Relaxed structures from a DFT study of the W2N (fcc metal with ordered N in half of its octahedral holes)(001) / bcc W(110) junction

They can include metastable forms and reference structures, such as a clean host or a free molecule. Learned potentials proposed many of the starting structures, and made any amorphous part.

The stack (16 N and 72 W atoms), relaxed in r2SCAN under constraints:
88
Lattice="4.385 0 0 0 12.7704 0 0 0 34" pbc="T T F"
W 0 2.128 6.5
W 0 6.385 6.5
W 0 10.642 6.5
N 2.192 2.128 6.64
N 2.192 6.385 6.64
N 2.192 10.642 6.64
W 2.192 0 6.804
W 2.192 4.257 6.804
W 2.192 8.514 6.804
W 0 0 8.441
W 0 4.257 8.441
W 0 8.514 8.441
N 0 2.128 8.605
N 0 6.385 8.605
N 0 10.642 8.605
W 2.192 2.128 8.744
W 2.192 6.385 8.744
W 2.192 10.642 8.744
W 2.212 0.033 10.337
W 2.212 4.224 10.336
W 2.214 8.514 10.473
N 0.007 0.015 10.612
N 0.007 4.242 10.612
N 0.091 8.514 10.585
W 4.358 2.128 10.84
W 4.316 6.375 10.785
W 4.316 10.653 10.786
N 2.242 0.053 12.322
N 2.242 4.205 12.322
W 2.128 6.337 12.519
N 1.882 8.514 12.465
W 2.127 10.691 12.52
W 3.996 8.513 12.63
W 2.206 2.129 12.746
W 4.349 0.021 12.777
W 4.349 4.237 12.776
N 1.005 5.397 14.104
N 1.006 11.63 14.105
N 3.183 7.046 14.158
N 3.184 9.981 14.158
W 3.82 2.129 15.058
W 1.66 0.515 15.227
W 1.66 3.743 15.227
W 3.819 5.39 15.39
W 3.819 11.638 15.39
W 1.607 6.934 15.476
W 3.842 8.514 15.477
W 1.607 10.093 15.476
W 3.805 0.555 17.536
W 1.61 2.129 17.476
W 3.805 3.703 17.536
W 1.596 5.301 17.607
W 1.596 11.727 17.607
W 3.777 6.906 17.69
W 1.6 8.514 17.698
W 3.777 10.122 17.689
W 1.59 0.553 19.838
W 3.782 2.129 19.806
W 1.59 3.705 19.838
W 3.778 5.297 19.865
W 1.581 6.903 19.902
W 3.775 8.514 19.915
W 1.58 10.127 19.901
W 3.778 11.731 19.865
W 3.777 0.542 22.108
W 1.585 2.129 22.098
W 3.777 3.717 22.108
W 1.584 5.31 22.117
W 3.775 6.911 22.134
W 1.582 8.515 22.138
W 3.775 10.119 22.134
W 1.584 11.72 22.117
W 1.585 0.533 24.381
W 3.777 2.129 24.381
W 1.585 3.726 24.381
W 3.777 5.322 24.381
W 1.585 6.918 24.381
W 3.777 8.515 24.381
W 1.585 10.111 24.381
W 3.777 11.707 24.381
W 3.777 0.533 26.637
W 1.585 2.129 26.637
W 3.777 3.726 26.637
W 1.585 5.322 26.637
W 3.777 6.918 26.637
W 1.585 8.515 26.637
W 3.777 10.111 26.637
W 1.585 11.707 26.637

The stack (16 N and 72 W atoms), relaxed in r2SCAN under constraints:
88
Lattice="4.385 0 0 0 12.7704 0 0 0 34" pbc="T T F"
W 0 2.128 6.5
W 0 6.385 6.5
W 0 10.642 6.5
N 2.192 2.128 6.64
N 2.192 6.385 6.64
N 2.192 10.642 6.64
W 2.192 0 6.804
W 2.192 4.257 6.804
W 2.192 8.514 6.804
W 0 0 8.441
W 0 4.257 8.441
W 0 8.514 8.441
N 0 2.128 8.605
N 0 6.385 8.605
N 0 10.642 8.605
W 2.192 2.128 8.744
W 2.192 6.385 8.744
W 2.192 10.642 8.744
W 2.194 0 10.289
W 2.161 4.253 10.415
W 2.162 8.529 10.369
N 4.369 0.002 10.562
N 4.361 4.247 10.63
N 4.344 8.496 10.566
W 0.048 2.146 10.833
W 0.039 6.344 10.842
W 4.359 10.61 10.802
N 2.239 12.75 12.252
N 2.158 8.538 12.369
W 2.259 10.645 12.393
N 2.197 4.229 12.459
W 0.111 0.097 12.656
W 0.124 8.274 12.684
W 2.282 2.131 12.751
W 2.224 6.305 12.8
W 4.383 4.2 12.883
N 3.317 0.99 14.13
N 3.342 7.381 14.124
N 3.131 10.465 14.202
N 0.987 12.039 14.27
W 3.942 2.592 15.229
W 1.752 4.151 15.156
W 3.958 5.752 15.217
W 1.677 0.928 15.373
W 1.707 7.359 15.42
W 3.894 8.959 15.419
W 1.631 10.529 15.517
W 3.818 12.08 15.479
W 1.692 2.581 17.548
W 3.895 4.156 17.527
W 1.699 5.733 17.537
W 3.854 0.985 17.621
W 3.867 7.317 17.643
W 1.656 8.909 17.676
W 3.824 10.521 17.713
W 1.633 12.14 17.673
W 3.854 2.565 19.85
W 1.665 4.144 19.84
W 3.856 5.727 19.847
W 1.652 0.977 19.881
W 1.654 7.318 19.887
W 3.842 8.92 19.909
W 1.643 10.528 19.924
W 3.837 12.145 19.902
W 3.843 0.964 22.131
W 1.654 2.557 22.118
W 3.848 4.146 22.12
W 1.654 5.735 22.119
W 3.845 7.329 22.133
W 1.649 8.93 22.142
W 1.648 12.137 22.139
W 3.84 10.533 22.15
W 1.652 0.954 24.393
W 3.844 2.55 24.393
W 1.652 4.147 24.393
W 3.844 5.743 24.393
W 1.652 7.339 24.393
W 3.844 8.935 24.393
W 1.652 10.532 24.393
W 3.844 12.128 24.393
W 3.844 0.954 26.649
W 1.652 2.55 26.649
W 3.844 4.147 26.649
W 1.652 5.743 26.649
W 3.844 7.339 26.649
W 1.652 8.935 26.649
W 3.844 10.532 26.649
W 1.652 12.128 26.649

The stack (16 N and 72 W atoms), relaxed in r2SCAN under constraints:
88
Lattice="4.385 0 0 0 12.7704 0 0 0 34" pbc="T T F"
W 0 2.128 6.5
W 0 6.385 6.5
W 0 10.642 6.5
N 2.192 2.128 6.64
N 2.192 6.385 6.64
N 2.192 10.642 6.64
W 2.192 0 6.804
W 2.192 4.257 6.804
W 2.192 8.514 6.804
W 0 0 8.441
W 0 4.257 8.441
W 0 8.514 8.441
N 0 2.128 8.605
N 0 6.385 8.605
N 0 10.642 8.605
W 2.192 2.128 8.744
W 2.192 6.385 8.744
W 2.192 10.642 8.744
W 2.201 8.523 10.24
W 2.197 0.013 10.408
W 2.143 4.285 10.534
N 4.366 8.507 10.531
N 4.342 4.22 10.618
N 4.359 12.765 10.609
W 0.042 6.391 10.784
W 0.041 10.633 10.756
W 0.059 2.046 10.884
N 2.269 8.541 12.183
N 2.293 0.023 12.442
W 2.227 10.583 12.492
W 0.179 8.44 12.593
N 2.083 4.317 12.728
W 1.969 2.053 12.824
W 2.267 6.503 12.771
W 0.292 12.455 12.817
N 4.162 2.606 12.875
W 4.294 4.664 12.865
N 3.41 7.714 14.099
N 1.2 9.42 14.137
N 3.434 11.081 14.062
W 4.11 2.766 15.006
W 1.969 4.469 14.956
W 4.14 6.122 15.129
W 1.866 1.26 15.326
W 1.846 7.805 15.344
W 4.028 9.427 15.399
W 1.842 10.995 15.401
W 4.058 12.494 15.451
W 1.862 2.958 17.411
W 4.06 4.515 17.375
W 1.862 6.098 17.443
W 4.022 7.711 17.541
W 4.041 1.391 17.566
W 1.812 9.334 17.595
W 4.007 10.942 17.64
W 1.832 12.548 17.644
W 4.029 2.977 19.741
W 1.839 4.551 19.721
W 4.028 6.128 19.746
W 1.832 1.387 19.805
W 1.827 7.718 19.791
W 4.016 9.32 19.821
W 1.823 10.939 19.84
W 4.021 12.551 19.844
W 4.024 1.375 22.046
W 1.832 2.968 22.024
W 4.026 4.554 22.017
W 1.833 6.138 22.023
W 4.023 7.732 22.04
W 1.829 9.331 22.055
W 4.022 10.937 22.062
W 1.83 12.542 22.06
W 1.834 1.363 24.302
W 4.027 2.959 24.302
W 1.834 4.555 24.302
W 4.027 6.152 24.302
W 1.834 7.748 24.302
W 4.027 9.344 24.302
W 1.834 10.941 24.302
W 4.027 12.537 24.302
W 4.027 1.363 26.558
W 1.834 2.959 26.558
W 4.027 4.555 26.558
W 1.834 6.152 26.558
W 4.027 7.748 26.558
W 1.834 9.344 26.558
W 4.027 10.941 26.558
W 1.834 12.537 26.558

The stack (15 N and 70 W atoms), relaxed in r2SCAN under constraints:
85
Lattice="4.385 0 0 0 12.7704 0 0 0 34" pbc="T T F"
W 0 2.128 6.5
W 0 6.385 6.5
W 0 10.642 6.5
N 2.192 2.128 6.64
N 2.192 6.385 6.64
N 2.192 10.642 6.64
W 2.192 0 6.804
W 2.192 4.257 6.804
W 2.192 8.514 6.804
W 0 0 8.441
W 0 4.257 8.441
W 0 8.514 8.441
N 0 2.128 8.605
N 0 6.385 8.605
N 0 10.642 8.605
W 2.192 2.128 8.744
W 2.192 6.385 8.744
W 2.192 10.642 8.744
W 2.185 4.269 10.392
W 2.185 12.765 10.412
N 4.38 4.272 10.514
N 0.02 12.734 10.526
N 0.036 8.505 10.587
W 4.381 2.127 10.716
W 2.206 8.524 10.708
W 0.008 6.397 10.811
W 4.374 10.601 10.824
W 2.171 2.138 12.407
N 2.176 4.259 12.471
W 2.2 6.349 12.513
W 2.251 10.687 12.481
N 2.13 12.767 12.497
W 4.33 0.151 12.624
W 4.344 4.127 12.612
W 4.157 8.384 12.707
N 2.051 8.516 12.917
W 4.34 2.165 14.549
W 2.124 0.509 14.601
W 2.149 3.838 14.588
N 2.173 5.901 14.601
N 2.156 11.169 14.585
W 4.368 5.742 14.659
N 0.022 7.772 14.737
W 4.302 11.442 14.82
W 1.335 9.202 14.9
W 4.351 0.655 16.843
W 2.16 2.271 16.828
W 4.367 3.944 16.797
W 2.19 5.603 16.767
W 0.026 7.287 16.87
W 2.166 11.784 16.907
W 4.358 10.261 17.141
W 2.217 8.716 17.194
W 2.174 0.73 19.129
W 4.367 2.321 19.111
W 2.181 3.91 19.086
W 4.381 5.5 19.101
W 2.197 7.058 19.202
W 4.368 11.924 19.212
W 0.015 8.679 19.301
W 2.181 10.334 19.296
W 4.373 0.75 21.415
W 2.181 2.33 21.399
W 4.375 3.907 21.391
W 2.187 5.489 21.408
W 4.382 7.083 21.446
W 2.182 11.924 21.447
W 2.19 8.693 21.48
W 4.375 10.314 21.477
W 2.184 0.722 23.695
W 4.376 2.318 23.695
W 2.184 3.915 23.695
W 4.376 5.511 23.695
W 2.184 7.107 23.695
W 4.376 8.704 23.695
W 2.184 10.3 23.695
W 4.376 11.896 23.695
W 4.376 0.722 25.951
W 2.184 2.318 25.951
W 4.376 3.915 25.951
W 2.184 5.511 25.951
W 4.376 7.107 25.951
W 2.184 8.704 25.951
W 4.376 10.3 25.951
W 2.184 11.896 25.951

The stack (15 N and 70 W atoms), relaxed in r2SCAN under constraints:
85
Lattice="4.385 0 0 0 12.7704 0 0 0 34" pbc="T T F"
W 0 2.128 6.5
W 0 6.385 6.5
W 0 10.642 6.5
N 2.192 2.128 6.64
N 2.192 6.385 6.64
N 2.192 10.642 6.64
W 2.192 0 6.804
W 2.192 4.257 6.804
W 2.192 8.514 6.804
W 0 0 8.441
W 0 4.257 8.441
W 0 8.514 8.441
N 0 2.128 8.605
N 0 6.385 8.605
N 0 10.642 8.605
W 2.192 2.128 8.744
W 2.192 6.385 8.744
W 2.192 10.642 8.744
W 2.174 4.297 10.404
W 2.173 8.506 10.417
W 2.16 -0.001 10.462
N 4.357 4.255 10.522
N 4.245 12.754 10.513
W 0.081 2.12 10.738
N 4.366 8.498 10.666
W 0.022 6.36 10.811
W 0.066 10.627 10.803
W 2.295 2.118 12.446
W 0.244 0.04 12.546
N 2.457 0.006 12.535
N 2.276 4.273 12.496
N 2.247 8.512 12.463
W 2.253 10.68 12.478
W 0.108 4.158 12.631
W 2.367 6.342 12.804
W 0.132 8.359 12.815
N 3.498 7.274 14.224
W 0.071 2.21 14.585
W 2.294 3.874 14.642
W 0.088 10.721 14.552
N 2.287 11.049 14.611
N 0.057 0.097 14.66
W 2.235 0.441 14.671
W 2.332 8.943 14.662
W 0.084 5.633 14.801
W 0.071 0.194 16.762
W 2.272 11.255 16.788
W 2.272 1.925 16.853
W 0.083 3.513 16.879
W 0.075 9.669 16.937
W 2.274 5.121 16.969
W 0.078 6.646 17.144
W 2.262 8.143 17.108
W 2.269 0.225 19.067
W 0.078 1.819 19.117
W 0.076 11.411 19.102
W 2.27 3.422 19.172
W 0.074 5.002 19.239
W 2.27 9.832 19.198
W 2.266 6.605 19.313
W 0.075 8.224 19.301
W 0.076 0.233 21.391
W 2.269 1.813 21.411
W 0.076 3.397 21.438
W 0.075 9.83 21.449
W 2.269 11.424 21.411
W 2.269 4.994 21.463
W 0.076 6.609 21.486
W 2.268 8.22 21.487
W 2.269 0.23 23.702
W 0.076 1.827 23.702
W 2.269 3.423 23.702
W 0.076 5.019 23.702
W 2.269 6.616 23.702
W 0.076 8.212 23.702
W 2.269 9.808 23.702
W 0.076 11.405 23.702
W 0.076 0.23 25.958
W 2.269 1.827 25.958
W 0.076 3.423 25.958
W 2.269 5.019 25.958
W 0.076 6.616 25.958
W 2.269 8.212 25.958
W 0.076 9.808 25.958
W 2.269 11.405 25.958

One of the parted halves (15 N and 30 W atoms), relaxed in r2SCAN with the first 18 atoms held:
45
Lattice="4.385 0 0 0 12.7704 0 0 0 34" pbc="T T F"
W 0 2.128 6.5
W 0 6.385 6.5
W 0 10.642 6.5
N 2.192 2.128 6.64
N 2.192 6.385 6.64
N 2.192 10.642 6.64
W 2.192 0 6.804
W 2.192 4.257 6.804
W 2.192 8.514 6.804
W 0 0 8.441
W 0 4.257 8.441
W 0 8.514 8.441
N 0 2.128 8.605
N 0 6.385 8.605
N 0 10.642 8.605
W 2.192 2.128 8.744
W 2.192 6.385 8.744
W 2.192 10.642 8.744
W 2.193 4.258 10.35
W 2.193 8.514 10.35
W 2.193 0.001 10.351
N 0 4.254 10.579
N 0 8.512 10.579
N 0 12.769 10.579
W 0.001 2.127 10.76
W 0.001 6.383 10.759
W 0.001 10.64 10.76
N 2.195 4.253 12.434
N 2.192 8.509 12.435
N 2.192 12.767 12.436
W 2.19 2.128 12.519
W 2.192 6.384 12.518
W 2.188 10.64 12.519
W 0.003 4.254 12.727
W 0.002 8.511 12.727
W 0.002 12.768 12.726
W 0 2.125 14.35
W 0.001 10.64 14.349
W 2.196 4.256 14.449
W 4.384 6.382 14.35
W 2.198 8.515 14.449
W 2.199 12.767 14.449
N 2.194 2.127 14.684
N 2.194 6.385 14.683
N 2.192 10.641 14.686

One of the parted halves (40 W atoms), relaxed in r2SCAN with the first 16 atoms held:
40
Lattice="4.385 0 0 0 12.7704 0 0 0 34" pbc="T T F"
W 1.652 0.954 24.393
W 3.844 2.55 24.393
W 1.652 4.147 24.393
W 3.844 5.743 24.393
W 1.652 7.339 24.393
W 3.844 8.935 24.393
W 1.652 10.532 24.393
W 3.844 12.128 24.393
W 3.844 0.954 26.649
W 1.652 2.55 26.649
W 3.844 4.147 26.649
W 1.652 5.743 26.649
W 3.844 7.339 26.649
W 1.652 8.935 26.649
W 3.844 10.532 26.649
W 1.652 12.128 26.649
W 3.845 0.954 17.692
W 1.652 2.549 17.692
W 3.845 4.146 17.693
W 1.652 5.742 17.694
W 3.845 7.339 17.693
W 1.652 8.936 17.693
W 3.845 10.532 17.693
W 1.652 12.128 17.693
W 1.653 0.954 19.878
W 3.845 2.55 19.878
W 1.652 4.146 19.878
W 3.844 5.743 19.878
W 1.652 7.339 19.878
W 3.845 8.935 19.878
W 1.652 10.531 19.878
W 3.845 12.128 19.878
W 3.845 0.954 22.136
W 1.652 2.55 22.136
W 3.844 4.147 22.136
W 1.652 5.743 22.136
W 3.844 7.34 22.136
W 1.652 8.935 22.136
W 3.845 10.532 22.136
W 1.652 12.128 22.136
